Relaxed crystal structures

Pr2Pt3Ga5 (Ibam), relaxed in r2SCAN:
{"group": "Ibam", "cell": {"a": 10.355, "b": 12.526, "c": 5.887}, "sites": [["Pr", "8j", 0.2285, 0.367, 0], ["Pt", "4a", 0, 0, 0.25], ["Pt", "8j", 0.107, 0.6406, 0], ["Ga", "4b", 0.5, 0, 0.25], ["Ga", "8g", 0, 0.2186, 0.25], ["Ga", "8j", 0.1571, 0.1041, 0]]}

ErPtGa (Pnma), relaxed in r2SCAN:
{"group": "Pnma", "cell": {"a": 6.809, "b": 4.388, "c": 7.596}, "sites": [["Er", "4c", 0.0141, 0.25, 0.1995], ["Pt", "4c", 0.2754, 0.25, 0.9027], ["Ga", "4c", 0.1737, 0.25, 0.5758]]}

Ho3Pt2Ga9 (Immm), relaxed in r2SCAN:
{"group": "Immm", "cell": {"a": 4.165, "b": 9.944, "c": 12.193}, "sites": [["Ho", "2a", 0, 0, 0], ["Ho", "4i", 0, 0, 0.3233], ["Pt", "4h", 0, 0.2266, 0.5], ["Ga", "2d", 0.5, 0, 0.5], ["Ga", "8l", 0, 0.2799, 0.13], ["Ga", "8l", 0, 0.3754, 0.3317]]}
